Relaxed structures: amorphous SiO2/HfO2 with an oxide layer of 75% Yb and 25% La

Each slab has the added oxide between SiO2 below and HfO2 above. Learned potentials melted, quenched and relaxed it. DFT then relaxed only its middle, for up to 12 steps.

A slab (Hf24La2O108Si24Yb6), relaxed in r2SCAN:
164
Lattice="10.5 0 0 0 10.5 0 0 0 29" pbc="T T F"
O 4.412 6.795 5.139
O 7.144 5.593 5.24
O 6.762 8.245 5.278
O 9.366 8.758 5.287
O 7.743 0.365 5.472
O 1.712 7.989 5.469
O 9.973 4.476 5.721
O 1.966 5.513 5.675
Si 6.051 6.814 5.654
Si 2.872 6.86 5.859
Si 7.913 9.271 5.867
O 7.751 3.126 6.017
Si 8.308 4.665 6.043
O 5.55 1.588 6.148
Si 0.274 8.526 6.106
Si 7.18 1.645 6.348
Si 0.908 4.649 6.58
O 0.64 10.018 6.598
O 3.124 0.401 6.699
O 1.903 3.441 7.103
Si 4.538 0.977 7.266
O 5.881 6.712 7.265
O 10.245 7.582 7.306
O 8.402 5.485 7.441
O 3.268 7.054 7.437
O 7.734 9.245 7.516
Si 1.796 0.036 7.569
O 4.245 4.676 7.641
O 7.498 1.3 7.926
O 0.429 5.288 8.013
Si 4.544 6.226 8.023
Si 3.195 3.532 8.115
Si 9.655 6.299 8.091
O 5.365 10.351 8.116
O 4.045 2.17 8.224
O 1.057 1.199 8.463
Si 6.973 10.341 8.474
O 2.264 9.379 8.614
O 2.335 3.378 9.552
O 4.759 6.494 9.584
O 9.629 6.621 9.725
Si 1.443 2.017 9.828
O 7.194 9.622 9.841
Si 2.238 9.765 10.23
O 10.481 2.294 10.53
O 2.473 0.939 10.599
O 3.576 9.018 10.755
O 0.84 9.508 10.926
Si 4.949 6.035 11.117
O 6.308 5.13 11.185
O 0.906 5.257 11.299
Si 10.144 6.306 11.275
O 8.337 0.691 11.359
Si 7.347 9.89 11.398
O 3.674 5.106 11.453
Si 9.305 1.982 11.625
O 8.227 3.196 11.794
O 5.826 10.017 11.922
O 8.775 5.702 11.97
Si 7.544 4.643 12.139
O 5.078 7.385 12.097
Si 4.531 8.979 12.068
Si 2.239 4.823 12.187
O 8.157 8.751 12.154
O 0.023 7.415 12.432
Yb 10.139 9.607 12.625
O 2.113 3.292 12.713
Yb 3.721 1.372 12.996
O 10.05 1.458 12.953
O 3.772 9.679 13.267
O 2.325 5.822 13.465
O 5.352 2.238 13.738
O 7.056 4.803 13.659
La 7.935 7.229 14.053
O 1.178 9.208 14.19
O 2.153 1.171 14.398
Yb 0.683 2.682 14.388
Hf 1.268 7.183 14.378
O 8.987 9.243 14.623
Yb 7.084 2.73 14.816
O 9.234 3.512 14.986
O 10.036 6.455 15.068
Si 1.563 10.412 15.234
O 0.039 0.518 15.674
O 7.774 0.84 15.849
La 4.796 5.594 15.934
O 2.407 7.207 15.892
Si 9.019 10.285 15.863
O 1.2 4.007 15.962
O 6.655 7.161 15.961
Hf 9.931 4.874 16.238
O 6.345 3.959 16.281
O 2.505 10.164 16.477
O 8.795 9.578 17.337
O 8.474 5.433 17.607
O 3.383 5.49 17.759
O 0.535 5.628 17.904
O 0.625 2.061 18.03
O 3.213 2.102 17.96
O 8.434 2.293 17.97
Yb 1.948 7.306 18.002
Hf 7.131 7.366 17.98
O 6.177 9.189 17.993
O 5.95 2.071 18.062
O 5.926 5.741 18.081
O 0.89 9.173 18.11
Hf 1.939 0.509 18.249
Hf 7.311 0.53 18.165
Yb 1.983 3.828 18.16
Hf 7.126 3.846 18.241
O 8.754 7.505 19.18
O 3.615 7.567 19.303
O 3.526 0.133 19.45
Hf 4.54 2.12 19.478
Hf 9.807 2.227 19.512
Hf 4.514 5.621 19.532
Hf 9.812 5.669 19.517
Hf 9.97 9.176 19.462
O 8.724 0.352 19.596
Hf 4.874 9.136 19.581
O 8.642 4.014 19.728
O 3.484 3.904 19.781
O 0.658 3.938 19.943
O 5.951 3.915 19.919
O 0.743 0.419 19.993
O 6.04 0.406 19.967
O 0.674 7.346 19.973
O 6.094 7.418 19.951
O 4.829 2.162 21.617
O 10.082 2.16 21.593
O 4.828 5.661 21.616
O 10.081 5.659 21.593
O 4.827 9.16 21.617
O 10.081 9.16 21.593
O 2.111 2.154 21.802
O 7.356 2.163 21.8
O 2.109 5.655 21.799
O 7.355 5.66 21.801
O 2.11 9.156 21.802
O 7.353 9.161 21.803
Hf 0.996 0.405 22.081
Hf 6.24 0.412 22.098
Hf 0.996 3.905 22.078
Hf 6.24 3.911 22.099
Hf 0.995 7.406 22.078
Hf 6.24 7.41 22.098
Hf 3.576 2.154 23.2
Hf 8.833 2.16 23.181
Hf 3.575 5.655 23.198
Hf 8.833 5.659 23.18
Hf 3.576 9.155 23.2
Hf 8.832 9.159 23.18
O 10.123 0.41 23.548
O 10.126 3.907 23.549
O 10.125 7.41 23.547
O 2.427 0.404 23.621
O 4.871 0.409 23.573
O 7.684 0.413 23.616
O 2.428 3.905 23.616
O 4.871 3.908 23.574
O 7.686 3.912 23.617
O 2.428 7.404 23.616
O 4.871 7.406 23.573
O 7.686 7.409 23.615

A slab (Hf24La2O108Si24Yb6), relaxed in r2SCAN:
164
Lattice="10.5 0 0 0 10.5 0 0 0 29" pbc="T T F"
O 4.008 6.889 5.178
O 0.987 2.714 5.316
O 1.86 5.415 5.304
O 1.375 8.033 5.362
O 0.278 0.039 5.508
O 5.607 4.732 5.548
O 6.736 7.254 5.563
O 9.162 8.438 5.716
Si 2.464 6.873 5.775
O 5.872 1.86 5.899
Si 0.933 4.253 5.937
Si 5.41 6.345 5.872
O 9.908 4.815 6.043
Si 0.179 8.973 6.015
Si 1.073 1.298 6.168
O 6.916 9.828 6.161
O 2.594 0.757 6.389
Si 6.163 3.413 6.365
O 7.766 3.491 6.384
Si 7.649 8.38 6.354
Si 6.219 0.589 6.896
Si 8.824 4.387 7.184
O 2.664 7.051 7.395
O 1.383 4.031 7.467
O 5.21 6.527 7.471
O 4.829 0.07 7.592
O 0.377 8.959 7.613
O 0.527 1.597 7.697
Si 3.307 0.58 7.844
O 5.564 3.476 7.866
O 8.032 5.595 7.863
O 7.292 1.156 8.008
O 7.77 8.082 7.964
Si 3.836 6.4 8.322
Si 0.557 3.048 8.446
O 9.531 3.603 8.424
O 3.46 4.846 8.444
O 3.392 2.081 8.466
Si 4.21 3.451 8.73
O 2.446 10.055 8.806
Si 7.83 6.827 8.962
Si 1.065 9.293 9.007
Si 7.384 1.404 9.644
O 0.264 10.492 9.642
O 3.834 6.925 9.796
O 6.483 6.838 9.855
O 1.042 3.028 10.002
O 9.049 7.03 10.023
O 0.963 8.064 10.061
O 6.483 0.23 10.249
O 8.815 1.19 10.31
O 4.316 3.375 10.342
O 6.929 2.816 10.373
O 4.803 8.93 10.646
Si 5.141 7.341 10.655
Si 9.945 0.261 10.951
Si 10.139 7.768 11
Si 5.45 10.205 11.333
O 4.398 0.925 11.633
Si 1.001 2.718 11.593
O 9.602 9.273 11.554
Si 4.158 2.531 11.692
O 0.372 1.227 11.902
Si 7.026 3.154 11.996
O 5.095 6.699 12.083
O 2.59 2.71 12.238
O 0.021 6.838 12.248
O 7.539 4.631 12.405
O 5.377 3.194 12.61
O 0.31 3.752 12.621
O 6.137 9.602 12.673
O 7.83 2.026 12.777
Yb 9.318 5.49 13.492
Yb 5.865 5.66 13.641
O 7.669 6.722 14.128
La 1.969 7.214 14.22
Si 5.72 9.751 14.222
O 5.966 0.858 14.451
Yb 1.462 3.156 14.456
O 4.076 6.242 14.596
O 4.211 9.351 14.622
Yb 8.54 1.725 14.689
O 1.629 5.123 15.017
O 10.134 7.292 14.993
O 0.116 1.662 15.099
O 8.816 3.934 15.091
O 6.682 9.024 15.29
O 3.372 2.955 15.352
Hf 5.177 2.21 15.592
O 5.783 4.176 15.571
Hf 8.393 7.871 15.623
O 1.841 9.969 15.716
O 8.849 10.266 15.817
Yb 3.591 5.048 16.215
Hf 0.202 0.187 16.505
O 7.16 2.126 16.455
Hf 3.506 9.385 16.545
Hf 7.6 4.211 16.583
O 2.639 7.499 16.613
O 7.683 6.246 16.721
O 4.702 0.846 16.999
Yb 6.897 10.457 17.244
O 7.9 8.612 17.687
O 5.232 5.672 17.785
O 5.234 8.693 17.782
O 0.017 8.937 17.807
O 0.262 1.566 17.891
O 0.264 5.76 17.913
Hf 1.291 7.369 18.201
O 3.093 4.112 18.279
Hf 6.579 7.119 18.253
O 8.369 3.958 18.43
O 2.771 9.71 18.442
O 8.171 0.375 18.903
La 3.664 1.878 19.235
Hf 9.564 1.774 19.417
Hf 4.138 5.29 19.443
Hf 9.526 5.326 19.392
O 2.88 7.025 19.377
Hf 9.214 8.929 19.384
O 8.131 6.901 19.494
Hf 4.127 8.798 19.558
O 0.085 7.327 19.944
O 5.051 0.046 19.954
O 10.422 0.051 20.04
O 5.081 3.593 19.992
O 10.439 3.585 20.01
O 5.385 7.128 19.97
O 4.016 1.849 21.608
O 9.267 1.852 21.596
O 4.016 5.348 21.608
O 9.27 5.354 21.593
O 4.012 8.856 21.608
O 9.266 8.863 21.593
O 1.298 1.853 21.799
O 6.544 1.85 21.802
O 1.299 5.351 21.795
O 6.544 5.353 21.794
O 1.296 8.855 21.801
O 6.542 8.853 21.795
Hf 0.182 0.105 22.081
Hf 5.428 0.102 22.091
Hf 0.184 3.601 22.078
Hf 5.431 3.601 22.088
Hf 0.185 7.102 22.077
Hf 5.43 7.102 22.088
Hf 2.768 1.85 23.194
Hf 8.022 1.851 23.184
Hf 2.767 5.348 23.192
Hf 8.021 5.353 23.178
Hf 2.766 8.852 23.194
Hf 8.019 8.853 23.18
O 9.315 3.604 23.549
O 9.317 7.105 23.546
O 1.62 0.103 23.615
O 4.064 0.101 23.569
O 6.874 0.1 23.613
O 9.316 0.105 23.557
O 1.62 3.602 23.615
O 4.064 3.598 23.564
O 6.875 3.606 23.609
O 1.623 7.099 23.609
O 4.065 7.1 23.564
O 6.876 7.104 23.608

A slab (Hf24La2O108Si24Yb6), relaxed in r2SCAN:
164
Lattice="10.5 0 0 0 10.5 0 0 0 29" pbc="T T F"
O 7.545 0.778 5.195
O 10.329 0.141 5.311
O 1.851 8.677 5.423
O 4.796 1.503 5.539
O 2.401 5.958 5.641
O 2.276 0.732 5.689
O 6.737 3.185 5.707
Si 8.825 0.057 5.924
O 4.416 7.71 5.924
O 8.548 8.969 5.919
Si 6.364 1.635 5.952
Si 1.202 10.078 6.016
O 6.147 5.694 6.119
Si 2.773 7.508 6.077
O 2.776 3.269 6.199
Si 3.366 1.736 6.306
Si 2.027 4.667 6.609
O 0.393 4.509 6.655
Si 6.69 4.343 6.82
O 9.346 6.672 6.86
Si 5.548 6.995 6.881
Si 8.456 7.984 7.184
O 8.212 4.478 7.362
O 6.854 7.806 7.393
O 8.913 0.657 7.456
O 6.475 1.238 7.534
Si 9.656 5.201 7.471
O 0.888 9.844 7.607
O 2.497 7.604 7.676
O 3.584 1.217 7.822
O 5.593 3.934 7.962
O 2.55 5.073 8.097
O 4.798 6.534 8.241
Si 7.773 1.135 8.518
O 9.142 8.653 8.489
Si 3.217 6.475 8.587
Si 0.05 9.358 8.909
O 10.115 5.268 9.018
O 8.603 2.461 9.205
Si 4.259 0.953 9.256
O 5.118 10.042 9.307
Si 5.766 3.724 9.595
O 5.319 2.14 9.722
O 0.837 8.184 9.687
O 10.276 0.129 9.807
Si 8.873 4.024 9.808
O 7.54 0.341 9.887
O 7.245 4.379 9.95
O 2.906 6.701 10.16
O 3.024 0.8 10.29
Si 6.273 9.988 10.47
O 4.797 4.341 10.758
Si 1.72 7.585 10.878
O 6.918 8.552 10.904
O 9.541 3.825 11.251
Yb 9.393 1.17 11.368
Si 2.366 1.313 11.67
O 2.677 2.926 11.686
O 5.676 0.119 11.786
O 2.411 8.771 11.761
O 0.769 6.894 11.984
O 0.887 0.885 12.063
Si 4.079 3.666 12.06
Si 7.925 8.481 12.239
O 9.194 9.486 12.175
O 8.269 6.914 12.522
Yb 9.913 5.45 12.795
La 4.498 8.985 12.809
O 4.983 2.592 12.933
O 3.196 0.693 12.963
O 3.724 4.791 13.148
Yb 0.712 9.235 13.138
O 8.964 1.679 13.41
O 5.134 6.839 13.519
O 6.97 8.714 13.555
Si 4.148 1.6 13.952
Si 4.433 5.616 14.335
O 8.348 5.264 14.391
Hf 7.094 6.799 14.39
O 0.665 5.07 14.499
O 10.329 7.913 14.643
O 2.736 8.685 14.737
O 0.145 0.009 14.812
O 4.94 0.423 14.775
Si 9.623 1.312 14.812
O 3.337 2.457 15.018
O 5.72 5.302 15.312
O 10.363 2.622 15.483
O 3.246 5.726 15.464
Yb 1.431 6.985 15.713
Yb 1.82 3.644 15.761
O 8.537 0.616 15.871
Yb 9.437 4.516 15.978
O 7.89 7.742 16.011
Hf 4.031 9.525 16.039
Hf 9.565 9.152 16.07
O 5.124 7.853 16.19
La 6.618 1.889 16.657
O 0.594 5.391 16.967
Hf 4.581 6.058 17.244
O 0.605 8.535 17.165
O 5.649 10.037 17.311
O 8.161 3.683 17.414
Hf 6.721 8.378 17.62
O 3.074 10.005 17.616
O 4.665 4.183 17.695
O 1.625 3.206 17.861
O 8.534 9.276 17.879
O 2.791 6.621 18.006
O 5.179 1.692 18.374
O 6.018 6.758 18.393
O 7.649 1.474 18.676
Hf 1.402 5.231 18.819
Hf 4.446 10.453 19.114
Hf 1.325 8.45 19.162
Hf 8.482 3.162 19.311
Hf 4.689 3.236 19.429
O 0.45 6.771 19.431
O 9.97 1.519 19.457
Hf 8.531 10.413 19.483
Hf 1.345 2.261 19.575
O 3.183 1.485 19.739
O 6.559 9.658 19.748
O 10.358 4.049 19.794
O 6.621 3.843 19.89
O 2.895 4.178 19.913
O 10.313 9.499 19.897
O 3.069 9.227 19.956
O 1.382 2.823 21.544
O 4.883 2.823 21.542
O 8.386 2.825 21.54
O 1.375 8.074 21.537
O 4.884 8.073 21.537
O 8.394 8.075 21.537
O 1.382 0.102 21.731
O 4.884 0.098 21.733
O 8.385 0.101 21.728
O 1.381 5.349 21.733
O 4.882 5.348 21.734
O 8.383 5.351 21.729
Hf 3.13 4.234 22.027
Hf 6.633 4.235 22.024
Hf 10.131 4.232 22.025
Hf 3.131 9.487 22.02
Hf 6.636 9.486 22.019
Hf 10.133 9.482 22.022
Hf 1.382 1.567 23.127
Hf 4.884 1.57 23.124
Hf 8.385 1.568 23.122
Hf 1.38 6.821 23.121
Hf 4.883 6.82 23.12
Hf 8.385 6.82 23.12
O 3.133 0.421 23.548
O 6.634 0.421 23.547
O 10.133 0.417 23.549
O 3.133 2.863 23.5
O 6.635 2.862 23.495
O 10.129 2.86 23.498
O 3.131 5.674 23.549
O 6.633 5.673 23.547
O 10.13 5.669 23.549
O 3.129 8.114 23.488
O 6.636 8.113 23.489
O 10.134 8.112 23.5

A slab (Hf24La2O108Si24Yb6), relaxed in r2SCAN:
164
Lattice="10.5 0 0 0 10.5 0 0 0 29" pbc="T T F"
O 3.939 5.173 5.239
O 6.318 6.711 5.216
O 8.316 8.392 5.395
O 9.181 1.003 5.536
O 1.421 1.264 5.47
O 1.202 4.577 5.535
O 3.978 0.631 5.671
O 8.992 4.563 5.733
O 10.44 6.802 5.742
O 5.67 9.144 5.703
O 0.269 9.429 5.671
O 6.534 1.057 5.895
Si 5.37 5.598 5.908
Si 6.825 8.054 5.978
Si 0.126 0.5 6.054
O 6.305 4.277 6.064
Si 2.709 4.539 6.127
Si 9.786 8.22 6.101
Si 10.389 5.257 6.215
Si 5.329 0.082 6.345
Si 2.78 1.459 6.339
O 3.137 3.019 6.424
Si 7.97 1.132 6.618
Si 7.769 4.099 6.723
O 8.038 2.604 7.253
O 4.993 6.322 7.309
O 2.613 5.385 7.511
O 7.034 8.044 7.606
O 0.086 0.824 7.666
O 9.595 8.329 7.716
O 8.042 10.459 7.73
O 2.591 0.856 7.84
O 10.423 5.112 7.85
O 5.168 0.045 7.968
O 7.86 4.992 8.072
Si 8.206 8.943 8.295
Si 3.793 6.082 8.352
Si 1.27 0.757 8.767
Si 9.235 4.966 8.942
O 3.188 7.45 9.006
Si 5.864 10.116 9.423
O 4.389 5.123 9.511
O 0.959 9.895 9.56
O 7.37 9.272 9.705
O 1.484 1.921 9.879
O 9.194 6.322 9.876
O 9.3 3.699 9.951
O 4.805 9.147 10.156
O 5.899 0.992 10.272
Si 3.627 8.095 10.408
Si 1.026 9.528 11.132
Yb 5.35 4.781 11.327
O 2.425 8.746 11.263
Si 2.038 1.744 11.397
O 4.211 6.943 11.42
O 3.529 1.137 11.513
Si 8.767 3.743 11.512
O 7.51 4.811 11.601
Si 5.165 1.333 11.7
O 10.28 8.763 11.721
La 8.715 7.129 11.818
O 1.072 0.492 11.974
O 8.641 2.267 12.104
O 5.324 2.872 12.085
O 1.8 3.131 12.178
O 9.967 4.525 12.398
O 5.786 0.191 12.704
O 6.092 7.995 12.783
Si 4.63 7.218 12.994
Si 0.727 3.836 13.237
Yb 9.582 0.873 13.346
O 4.982 5.696 13.415
O 8.143 9.383 13.404
Si 6.519 9.457 13.435
O 3.545 8.119 13.738
O 0.266 2.556 14.144
O 1.386 4.963 14.135
O 0.546 10.361 14.779
O 0.356 7.726 14.916
Hf 2.124 8.937 14.923
O 5.891 9.339 14.937
O 5.608 1.996 15.008
O 8.539 0.695 15.235
La 5.12 4.05 15.278
Yb 9.435 9.192 15.558
O 2.868 0.058 15.788
Yb 1.432 1.848 15.922
Yb 1.123 5.974 15.921
O 2.975 3.395 16.131
O 7.544 3.59 16.099
Hf 7.11 1.629 16.175
O 2.579 7.538 16.253
O 7.626 8.226 16.545
Si 6.199 9.01 16.472
O 6.276 10.436 17.267
O 10.431 2.71 17.358
O 5.026 8.418 17.425
O 10.053 5.653 17.557
O 10.083 8.686 17.575
Yb 3.852 0.322 17.66
O 4.695 5.401 17.689
O 5.036 2.284 17.791
O 2.2 5.463 17.786
O 7.499 5.617 17.812
Hf 8.567 3.835 17.866
O 2.286 1.716 18.099
O 7.883 1.947 18.05
Hf 8.674 7.199 18.106
Hf 3.398 3.681 18.166
Hf 3.345 7.232 18.153
O 2.512 9.245 18.397
Hf 0.625 2.18 19.202
Hf 0.786 5.468 19.314
Hf 6.006 5.544 19.26
Hf 0.746 8.947 19.255
Hf 6.314 1.982 19.381
O 7.187 7.538 19.369
Hf 6.13 9.265 19.449
O 7.172 3.844 19.456
O 1.86 7.173 19.543
O 10.495 0.297 19.627
O 1.905 3.765 19.572
O 4.694 0.259 19.703
O 9.857 3.838 19.69
O 7.293 0.21 19.817
O 4.651 3.893 19.807
O 4.648 7.24 19.755
O 9.877 7.236 19.752
O 0.574 2.04 21.406
O 5.825 2.041 21.408
O 0.575 5.55 21.404
O 5.825 5.546 21.408
O 0.576 9.047 21.405
O 5.825 9.047 21.408
O 3.297 2.05 21.602
O 8.547 2.051 21.601
O 3.298 5.55 21.602
O 8.546 5.55 21.6
O 3.297 9.049 21.601
O 8.549 9.048 21.601
Hf 4.413 0.3 21.891
Hf 9.663 0.3 21.889
Hf 4.412 3.8 21.894
Hf 9.66 3.801 21.891
Hf 4.412 7.301 21.891
Hf 9.663 7.3 21.889
Hf 1.827 2.047 22.99
Hf 7.077 2.047 22.992
Hf 1.826 5.549 22.99
Hf 7.077 5.549 22.992
Hf 1.827 9.048 22.99
Hf 7.079 9.048 22.991
O 0.533 0.299 23.362
O 2.974 0.299 23.415
O 5.784 0.3 23.364
O 8.225 0.298 23.414
O 0.534 3.801 23.36
O 2.974 3.799 23.418
O 5.784 3.799 23.366
O 8.225 3.801 23.418
O 0.533 7.301 23.362
O 2.974 7.299 23.416
O 5.784 7.303 23.364
O 8.226 7.297 23.416

A slab (Hf24La2O108Si24Yb6), relaxed in r2SCAN:
164
Lattice="10.5 0 0 0 10.5 0 0 0 29" pbc="T T F"
O 1.486 5.811 5.056
O 2.027 2.975 5.312
O 1.448 0.438 5.35
O 0.643 8.482 5.413
O 9.312 0.175 5.731
O 3.98 1.221 5.728
O 10.128 4.132 5.809
Si 1.259 4.335 5.77
O 6.756 0.891 5.893
Si 2.407 1.551 6.046
Si 1.515 7.2 5.965
O 5.111 9.277 5.974
Si 0.287 9.986 5.972
O 3.102 7.544 6.179
Si 5.26 0.381 6.298
Si 8.188 0.898 6.705
Si 4.492 8.036 6.857
O 8.543 2.497 7.032
O 7.865 5.227 6.986
Si 9.067 4.085 7.064
O 5.612 6.841 7.053
O 1.867 4.511 7.273
O 0.76 6.857 7.372
O 0.387 9.993 7.595
O 2.063 1.444 7.676
O 5.217 0.581 7.899
Si 6.961 6.324 7.851
O 8.077 10.421 8.05
Si 0.943 5.465 8.193
O 10.018 4.666 8.316
O 7.754 7.709 8.284
O 4.125 8.691 8.314
Si 0.948 0.635 8.597
O 10.211 1.671 8.877
Si 7.756 9.16 9.03
Si 4.861 9.972 9.007
O 6.776 5.392 9.201
O 6.245 9.312 9.474
O 1.431 5.947 9.649
O 1.527 0.189 10.029
Si 10.045 2.701 10.128
O 0.988 3.506 10.079
O 8.61 3.468 10.19
Si 7.197 4.342 10.398
O 8.553 9.224 10.475
O 4.306 10.365 10.489
O 5.982 3.37 10.775
Si 1.483 4.842 10.831
O 10.379 1.761 11.419
Si 1.288 0.926 11.472
O 2.955 4.915 11.466
O 7.481 5.346 11.695
O 4.433 7.954 11.783
Yb 4.239 3.241 11.915
Si 4.829 9.514 11.854
O 2.522 1.821 11.991
O 0.414 5.047 12.03
Si 8.024 9.471 12.018
O 6.446 9.739 12.079
O 0.988 10.267 12.632
O 8.821 0.178 12.778
Yb 3.416 6.653 12.963
O 8.444 8.231 13.007
O 5.117 5.035 13.067
Si 6.711 5.349 13.091
O 4.121 10.154 13.144
Si 10.197 0.119 13.634
Si 0.754 5.354 13.572
O 1.143 6.923 13.658
O 4.431 2.513 13.91
O 6.676 6.75 13.96
O 2.222 4.68 14.064
O 7.412 4.294 14.159
La 2.863 0.938 14.294
O 0.244 1.492 14.33
O 10.236 4.644 14.549
Si 7.936 7.767 14.475
O 3.406 7.633 14.918
O 10.095 9.614 14.926
Yb 5.638 3.562 15.171
O 9.025 6.877 15.284
Yb 1.142 7.996 15.539
O 6.985 8.652 15.466
Si 2.609 4.647 15.662
Hf 8.715 4.826 15.728
O 4.181 5.037 15.719
Yb 5.247 7.039 15.761
Yb 10.372 1.203 16.35
O 2.338 3.107 16.252
O 8.979 2.902 16.421
O 1.723 10.067 16.388
O 6.809 5.432 16.479
O 1.713 5.775 16.46
O 6.283 2.173 16.562
La 7.088 9.669 17.613
O 5.727 7.557 17.781
O 0.728 7.896 17.849
O 8.815 0.763 17.868
Hf 7.529 2.648 17.936
O 8.911 4.947 17.908
O 3.48 0.869 18.129
Hf 2.453 2.733 18.245
O 3.506 4.57 18.199
O 8.399 7.831 18.174
O 3.171 7.925 18.178
Hf 2.068 9.682 18.303
O 0.872 1.4 18.382
Hf 7.209 6.164 18.389
Hf 1.977 6.182 18.464
O 1.083 4.104 18.831
O 6.466 4.149 18.854
O 6.426 1.43 19.089
Hf 9.842 7.983 19.534
O 5.74 9.526 19.527
Hf 9.787 0.78 19.648
Hf 4.628 7.906 19.601
Hf 4.726 0.762 19.715
Hf 4.736 4.583 19.735
Hf 9.849 4.615 19.655
O 0.562 9.68 19.65
O 0.525 6.325 19.84
O 8.948 2.72 19.927
O 5.829 6.298 19.936
O 3.62 2.697 20.056
O 3.296 6.182 20.14
O 3.293 9.666 20.14
O 8.609 9.702 20.137
O 8.531 6.178 20.152
O 4.522 0.942 21.774
O 9.769 0.951 21.762
O 4.526 4.444 21.772
O 9.771 4.449 21.766
O 4.527 7.937 21.777
O 9.774 7.946 21.767
O 1.996 0.937 21.958
O 7.242 0.952 21.966
O 1.996 4.437 21.96
O 7.244 4.454 21.971
O 2 7.936 21.965
O 7.245 7.949 21.969
Hf 8.357 9.701 22.249
Hf 3.112 2.689 22.252
Hf 8.358 2.701 22.251
Hf 3.114 6.185 22.255
Hf 8.36 6.2 22.255
Hf 3.112 9.688 22.257
Hf 0.522 0.94 23.346
Hf 0.523 4.437 23.35
Hf 5.774 0.947 23.36
Hf 5.773 4.447 23.362
Hf 0.524 7.938 23.351
Hf 5.775 7.944 23.364
O 4.479 2.696 23.729
O 9.73 2.697 23.722
O 4.476 6.189 23.737
O 9.728 6.195 23.728
O 4.476 9.694 23.735
O 9.727 9.701 23.72
O 1.671 2.686 23.773
O 6.922 2.698 23.782
O 1.669 6.184 23.774
O 6.922 6.201 23.788
O 1.667 9.687 23.774
O 6.919 9.698 23.779

A slab (Hf24La2O108Si24Yb6), relaxed in r2SCAN:
164
Lattice="10.5 0 0 0 10.5 0 0 0 29" pbc="T T F"
O 3.78 10.468 5.01
O 1.109 0.936 5.089
O 9.047 0.356 5.3
O 6.567 9.819 5.269
O 8.426 7.992 5.427
Si 2.573 0.771 5.77
Si 8.095 9.594 5.801
Si 10.237 1.318 5.924
O 10.096 2.97 5.934
O 6.473 6.124 5.926
Si 5.128 10.182 5.934
O 3.135 2.263 6.108
O 8.878 5.301 6.173
Si 7.968 6.648 6.283
O 5.051 3.951 6.453
O 5.435 1.147 6.616
O 4.681 8.892 6.819
Si 4.541 2.48 6.904
Si 9.962 4.317 6.896
Si 5.628 5.337 7.077
O 0.673 5.413 7.176
O 2.347 10.496 7.205
O 8.275 9.634 7.414
O 10.433 0.871 7.479
O 2.32 7.533 7.594
O 4.578 6.407 7.684
Si 3.906 7.888 7.833
O 7.896 7.128 7.852
Si 0.96 6.769 8.07
O 10.276 7.886 8.057
Si 1.273 0.52 8.31
O 9.624 3.639 8.343
O 6.603 4.826 8.275
Si 8.754 8.41 8.366
O 4.354 2.448 8.511
O 1.921 1.75 9.158
O 4.058 8.623 9.267
O 0.985 9.853 9.409
O 1.182 6.243 9.568
Si 3.24 2.555 9.672
O 2.736 4.079 9.914
Si 6.705 5.009 9.886
O 8.431 8.784 9.859
Si 9.323 3.578 9.976
O 8.239 4.729 10.272
O 6.395 6.495 10.436
O 8.76 2.121 10.45
Si 2.304 5.514 10.463
O 5.756 3.932 10.62
O 3.607 6.452 10.62
Si 3.826 8.054 10.751
O 4.023 2.033 11.002
Si 1.121 9.61 11.005
O 10.463 3.902 11.099
O 2.433 8.658 11.391
Si 8.735 8.925 11.426
O 10.367 8.65 11.568
Si 5.341 2.765 11.675
O 5.098 8.357 11.691
O 1.246 0.477 11.769
Si 8.206 1.522 11.891
O 6.606 1.776 11.913
O 1.628 5.554 11.925
Si 6.282 7.215 11.897
O 8.443 10.421 11.875
O 7.741 7.915 12.213
Si 0.488 4.519 12.534
O 5.785 6.243 13.049
O 4.93 3.38 13.091
O 9.055 2.027 13.188
Yb 0.571 1.41 13.437
O 1.248 3.385 13.384
O 10.159 5.552 13.505
La 1.373 7.389 13.663
Hf 4.7 4.974 14.206
O 2.881 5.716 14.162
O 0.425 9.53 14.259
O 0.876 1.148 15.639
O 6.053 5.327 15.595
Yb 1.945 4.615 15.734
Yb 9.359 5.648 15.739
O 0.005 3.899 15.821
Si 0.256 10.107 15.753
O 3.907 3.736 15.853
O 0.857 6.689 15.88
Yb 9.246 2.268 16.183
O 3.692 7.33 16.16
O 9.231 10.45 16.186
O 7.121 1.635 16.545
O 6.233 9.249 16.456
Yb 5.744 7.193 16.691
O 8.115 4.104 16.776
O 8.046 7.043 16.776
O 1.201 9.318 16.823
Yb 5.929 3.516 16.858
Hf 2.204 7.562 17.341
Hf 7.472 10.351 17.319
La 2.809 0.676 17.493
O 2.133 5.549 17.954
O 4.933 5.259 18.142
O 1.85 2.625 18.18
O 9.649 2.336 18.298
O 4.471 2.351 18.251
O 9.821 5.73 18.312
O 3.66 9.06 18.276
O 8.978 9.213 18.57
Hf 3.206 4.005 18.728
Hf 8.584 4.035 18.737
Hf 8.372 7.281 18.685
O 6.342 7.723 18.891
O 6.871 3.125 19.021
O 6.393 0.185 19.086
O 1.384 0.318 19.302
O 1.36 7.692 19.291
O 7.534 5.615 19.6
Hf 4.991 9.179 19.691
Hf 0.511 2.176 19.78
Hf 0.667 5.818 19.843
Hf 5.581 1.936 19.87
Hf 5.606 5.841 19.908
Hf 0.079 9.371 19.85
O 1.801 4.147 20.161
O 4.24 0.455 20.4
O 4.543 3.984 20.368
O 9.782 3.964 20.372
O 4.361 7.37 20.424
O 9.642 7.417 20.389
O 9.704 0.59 20.45
O 0.37 2.22 22.002
O 5.623 2.22 22.008
O 0.373 5.716 22
O 5.622 5.722 22.009
O 0.372 9.217 22.002
O 5.626 9.217 22.007
O 3.098 2.223 22.204
O 8.343 2.221 22.196
O 3.096 5.724 22.203
O 8.345 5.724 22.195
O 3.095 9.225 22.204
O 8.347 9.221 22.196
Hf 4.211 0.473 22.495
Hf 9.46 0.473 22.484
Hf 4.212 3.975 22.493
Hf 9.46 3.972 22.482
Hf 4.21 7.475 22.494
Hf 9.462 7.472 22.483
Hf 1.624 2.222 23.588
Hf 6.877 2.22 23.59
Hf 1.623 5.72 23.589
Hf 6.879 5.722 23.59
Hf 1.622 9.221 23.59
Hf 6.879 9.219 23.59
O 0.331 0.472 23.957
O 2.771 0.473 24.019
O 5.585 0.471 23.965
O 8.027 0.471 24.012
O 0.33 3.972 23.956
O 2.772 3.972 24.017
O 5.584 3.974 23.965
O 8.025 3.972 24.009
O 0.33 7.472 23.957
O 2.77 7.472 24.017
O 5.583 7.477 23.964
O 8.027 7.47 24.013
